Relaxed surfaces of Ba2MgGe2O7 (P-421m)

Miller indices refer to the conventional cell with roughly a = 8.4 Å, c = 5.6 Å. A slab's termination, or an adsorbate's site, needn't be the most stable one. Unless it was free, the lattice is the bulk crystal's, which may come from another functional.

A (101) slab (12 Ba, 12 Ge, 6 Mg and 42 O atoms), relaxed in r2SCAN:
72
Lattice="8.3882 0 0 0 10.0642 0 0 0 31.1644" pbc="T T F"
O 6.945 9.842 8.025
Ba 7.231 7.439 8.287
O 1.03 7.768 9.267
Ge 7.129 0.793 9.382
O 7.731 2.417 9.418
O 5.103 7.836 9.729
Mg 4.337 9.514 10.161
O 5.606 0.851 10.352
O 8.257 0.005 10.603
Ge 1.119 8.764 10.638
Ba 5.721 3.491 10.687
O 6.862 6.039 10.869
O 2.596 9.707 10.927
Ge 5.378 6.929 11.198
O 4.138 5.652 11.26
Ba 1.266 2.283 11.376
O 1.46 4.85 11.837
Mg 0.026 6.131 12.093
O 0.693 7.988 12.173
Ge 3.048 4.999 12.529
O 7.239 2.769 12.611
O 3.654 3.334 12.627
O 5.292 7.978 12.587
Ba 7.02 10.001 12.966
Ba 2.8 8.78 13.61
O 1.168 0.881 13.791
O 7.666 5.462 13.816
Ge 7.211 3.781 14.013
O 3.131 5.958 13.978
O 4.881 0.793 14.434
Mg 4.218 2.645 14.386
O 5.738 3.758 14.969
O 0.018 3.167 15.196
Ba 5.595 6.491 15.19
Ge 1.195 1.805 15.251
O 2.673 2.686 15.601
O 6.867 9.182 15.564
Ge 5.389 -0.001 15.914
Ba 1.401 5.377 15.975
O 4.212 8.701 15.968
O 1.544 8.11 16.195
O 0.687 1.011 16.731
Mg 0.024 9.223 16.779
O 7.325 5.91 17.187
Ge 3.017 8.087 17.152
O 3.472 6.406 17.349
O 5.362 0.923 17.374
Ba 6.994 3.088 17.554
Ba 2.826 1.867 18.198
O 7.849 8.534 18.537
O 1.098 3.89 18.577
Ge 7.242 6.869 18.635
O 3.045 9.099 18.554
O 4.887 3.88 18.991
Mg 4.22 5.737 19.072
O 5.655 7.018 19.328
Ba 5.46 9.585 19.788
O 8.332 6.216 19.904
Ge 1.184 4.939 19.966
O 6.79 2.161 20.238
O 2.668 5.829 20.296
Ge 5.314 3.104 20.527
Ba 1.527 8.377 20.478
O 4.063 1.798 20.562
O 1.412 0.953 20.812
Mg 0.143 2.354 21.004
O 0.909 4.032 21.435
O 3.537 9.451 21.746
Ge 2.934 1.011 21.783
O 5.224 4.1 21.898
Ba 3.037 4.429 22.878
O 2.751 2.026 23.14

A (001) slab (8 Ba, 8 Ge, 4 Mg and 28 O atoms), relaxed in r2SCAN:
48
Lattice="8.3882 0 0 0 8.3882 0 0 0 26.8236" pbc="T T F"
Ba 2.849 1.345 8.289
Ba 5.539 7.043 8.289
O 5.272 1.078 9.14
O 3.116 7.31 9.14
O 0.803 1.479 9.669
O 2.715 3.391 9.669
O 0 4.194 9.67
O 5.673 4.997 9.669
O 7.585 6.91 9.669
Ge 1.136 3.059 10.395
Ge 7.253 5.33 10.395
Mg 0 0 10.652
Mg 4.194 4.194 10.652
Ge 5.391 1.197 10.872
Ge 2.997 7.191 10.872
O 4.194 0 11.521
O 6.863 0.691 11.665
O 4.885 2.669 11.665
O 3.503 5.719 11.665
O 1.525 7.697 11.665
O 1.126 3.068 12.13
O 7.262 5.32 12.13
Ba 2.808 1.386 13.441
Ba 7.002 2.808 13.382
Ba 1.386 5.58 13.382
Ba 5.58 7.002 13.441
O 5.32 1.126 14.693
O 3.068 7.262 14.693
O 0.691 1.525 15.159
O 2.669 3.503 15.159
O 5.719 4.885 15.159
O 7.697 6.863 15.159
O 0 4.194 15.302
Ge 1.197 2.997 15.952
Ge 7.191 5.391 15.952
Mg 0 0 16.171
Mg 4.194 4.194 16.171
Ge 5.33 1.136 16.429
Ge 3.059 7.253 16.429
O 4.194 0 17.154
O 6.91 0.803 17.154
O 4.997 2.715 17.154
O 3.391 5.673 17.154
O 1.479 7.585 17.154
O 1.078 3.116 17.683
O 7.31 5.272 17.683
Ba 7.043 2.849 18.535
Ba 1.345 5.539 18.535

A (102) slab (16 Ba, 16 Ge, 8 Mg and 56 O atoms), relaxed in r2SCAN with the first 48 atoms held:
96
Lattice="8.3882 0 0 0 17.6741 0 0 0 29.3512" pbc="T T F"
O 4.859 5.699 12.198
Ba 1.385 17.648 12.307
O 5.359 13.037 12.428
Ge 7.205 8.678 12.546
Mg 4.194 7.481 12.696
O 6.854 3.805 12.826
O 7.724 10.33 12.84
O 1.534 2.544 13.244
O 4.194 3.218 13.168
O 3.029 10.826 13.161
Ba 7.004 15.019 13.179
Ge 1.184 6.431 13.291
Ge 5.378 4.549 13.421
O 0 7.762 13.544
O 5.729 8.436 13.468
Ba 2.809 13.635 13.533
O 7.224 0.154 13.551
O 3.53 0.65 13.872
O 2.66 7.175 13.886
Mg 0 3.499 14.016
Ge 3.01 2.302 14.166
O 1.165 15.617 14.284
Ba 5.579 11.007 14.405
O 0.664 5.281 14.514
O 4.859 15.411 14.838
Ba 1.385 9.685 14.946
O 5.359 5.075 15.067
Ge 7.205 0.716 15.185
Mg 4.194 17.192 15.335
O 7.724 2.368 15.479
O 6.854 13.517 15.466
O 3.029 2.864 15.8
Ba 7.004 7.056 15.818
O 4.194 12.93 15.807
O 1.534 12.256 15.884
Ge 1.184 16.143 15.93
O 5.729 0.474 16.107
Ge 5.378 14.261 16.06
Ba 2.809 5.673 16.173
O 7.224 9.866 16.19
O 0 17.473 16.183
O 3.53 10.362 16.511
O 2.66 16.887 16.525
Mg 0 13.211 16.655
Ge 3.01 12.014 16.805
O 1.165 7.655 16.923
Ba 5.579 3.044 17.044
O 0.664 14.993 17.153
Ba 7.182 13.68 8.172
O 6.821 16.115 8.459
O 1.076 13.942 9.032
O 5.003 13.664 9.628
Ba 1.337 8.078 10.004
Ge 7.106 16.78 10.002
O 7.036 11.973 10.202
O 7.659 0.701 10.406
Mg 4.344 15.252 10.372
O 4.384 11.023 10.567
Ge 1.155 14.473 10.64
O 1.546 10.436 10.697
Ba 7.049 5.492 10.833
Ge 5.45 12.413 10.783
O 7.29 8.001 10.946
O 8.294 15.757 10.957
O 5.608 16.54 11.002
O 2.614 15.341 11.188
O 3.371 8.543 11.308
Mg 0.088 11.525 11.408
Ge 3.105 10.282 11.513
O 1.022 5.995 11.615
O 0.764 13.321 11.923
Ba 5.678 1.305 11.964
Ba 1.484 1.712 17.388
O 4.958 7.371 17.429
O 5.217 14.696 17.736
Ge 7.299 10.41 17.838
Mg 4.282 9.167 17.943
O 7.565 12.149 18.043
O 6.808 5.351 18.164
O 1.414 4.151 18.349
O 4.1 4.934 18.395
O 3.096 12.691 18.406
Ba 2.855 15.2 18.518
Ge 1.256 8.279 18.568
Ge 5.349 6.219 18.712
O 5.74 10.256 18.654
O 0.19 9.668 18.785
O 3.465 2.317 18.945
Mg 0.149 5.44 18.979
O 2.842 8.718 19.149
Ge 2.912 3.912 19.349
Ba 5.531 12.613 19.348
O 0.809 7.028 19.723
O 5.27 6.75 20.319
O 2.626 4.577 20.892
Ba 2.988 7.012 21.179

A (201) slab (16 Ba, 16 Ge, 8 Mg and 56 O atoms), relaxed in r2SCAN with the first 52 atoms held:
96
Lattice="8.3882 0 0 0 13.9306 0 0 0 31.3366" pbc="T T F"
O 3.53 10.893 12.147
O 7.224 10.303 12.165
O 7.724 13.22 12.493
O 3.029 13.811 12.475
O 6.854 3.404 12.842
Ge 5.378 4.355 12.908
Ge 7.205 11.694 13.19
Ba 5.579 0.736 13.396
O 0.664 5.577 13.391
O 4.194 3.116 13.456
Ba 7.004 7.78 13.455
O 1.534 2.604 13.902
Mg 0 3.829 13.994
O 5.359 5.723 13.964
O 1.165 8.9 14.025
Mg 4.194 10.794 13.994
O 5.729 12.019 14.086
Ba 2.809 6.843 14.533
O 0 11.507 14.532
O 4.859 9.045 14.597
Ba 1.385 13.887 14.592
Ge 3.01 2.929 14.798
Ge 1.184 10.268 15.08
O 2.66 11.219 15.146
O 7.224 0.812 15.513
O 3.53 1.402 15.495
O 7.724 3.729 15.841
O 3.029 4.32 15.823
O 6.854 7.844 16.19
Ge 5.378 8.794 16.257
Ge 7.205 2.203 16.538
Ba 5.579 5.176 16.744
O 0.664 10.017 16.74
O 4.194 7.556 16.805
Ba 7.004 12.219 16.803
Mg 4.194 1.303 17.343
O 1.534 7.044 17.251
Mg 0 8.269 17.343
O 5.359 10.162 17.312
O 5.729 2.528 17.434
O 1.165 13.34 17.373
O 0 2.016 17.88
Ba 1.385 4.396 17.941
Ba 2.809 11.283 17.882
O 4.859 13.485 17.946
Ge 3.01 7.369 18.147
Ge 1.184 0.777 18.429
O 2.66 1.728 18.495
O 3.53 5.842 18.844
O 7.224 5.252 18.862
O 7.724 8.169 19.19
O 3.029 8.76 19.172
O 6.836 12.772 9.226
O 6.043 6.042 9.284
O 7.601 8.806 9.349
O 4.75 1.505 9.437
Ge 5.778 0.154 9.789
Ba 6.895 3.528 9.999
Ge 6.873 7.385 10
Ba 5.709 10.471 10.04
O 4.592 12.833 10.488
O 7.125 1.019 10.611
O 1.589 12.227 10.551
Mg 8.256 13.251 10.599
Mg 4.399 6.337 10.705
O 1.029 4.239 10.787
Ba 2.851 2.416 11.131
O 5.535 7.896 11.099
O 8.185 6.873 11.163
Ba 1.244 9.448 11.214
O 4.745 4.511 11.283
Ge 3.103 12.457 11.42
O 2.569 6.693 11.477
Ge 1.093 5.73 11.669
Ge 5.287 13.333 19.668
Ge 7.297 6.606 19.917
O 6.763 12.369 19.859
O 0.551 0.621 20.053
Ba 5.438 9.615 20.122
Ba 7.046 2.716 20.206
O 1.341 11.166 20.237
O 3.991 12.189 20.173
O 5.223 0.893 20.55
Mg 0.205 12.725 20.631
O 2.931 4.113 20.726
Mg 4.062 5.812 20.737
O 0.398 6.23 20.849
O 5.783 6.836 20.785
Ba 2.701 1.604 21.338
Ba 1.515 8.592 21.297
Ge 2.679 11.677 21.336
Ge 1.584 4.978 21.548
O 0.556 3.627 21.899
O 3.407 10.256 21.988
O 2.642 6.29 22.111
O 1.849 13.021 22.053
